Relaxed surfaces of BiBO3 (P21/c)

Miller indices refer to the conventional cell with roughly a = 6.6 Å, b = 5.1 Å, c = 8.3 Å, beta = 109.2°. A slab's termination, or an adsorbate's site, needn't be the most stable one. Unless it was free, the lattice is the bulk crystal's, which may come from another functional.

A (100) slab (8 B, 8 Bi and 24 O atoms), relaxed in r2SCAN:
40
Lattice="5.0517 0 0 0 8.3209 0 0 0 24.8893" pbc="T T F"
O 3.092 2.659 7.258
O 4.485 6.82 7.258
Bi 1.26 1.616 7.749
Bi 1.266 5.776 7.749
B 3.78 3.525 8.049
O 0.117 3.563 8.044
O 2.409 7.724 8.044
B 3.797 7.686 8.049
O 4.468 0.276 8.866
O 3.11 4.437 8.866
O 1.883 1.852 9.754
O 0.642 6.012 9.754
B 1.214 2.635 10.669
B 1.312 6.795 10.669
Bi 3.844 0.511 10.933
O 4.927 2.453 10.934
Bi 3.733 4.671 10.933
O 2.65 6.613 10.934
O 1.891 3.569 11.41
O 0.635 7.73 11.41
O 4.417 0.591 13.479
O 3.161 4.752 13.479
O 2.401 1.708 13.955
Bi 1.318 3.65 13.957
O 0.125 5.868 13.955
Bi 1.208 7.81 13.957
B 3.74 1.526 14.22
B 3.838 5.686 14.22
O 4.409 2.309 15.135
O 3.168 6.469 15.135
O 1.942 3.884 16.023
O 0.584 8.045 16.023
B 1.254 0.635 16.841
O 2.643 0.597 16.846
B 1.272 4.796 16.841
O 4.935 4.758 16.846
Bi 3.786 2.545 17.141
Bi 3.792 6.705 17.141
O 0.567 1.501 17.631
O 1.959 5.662 17.631
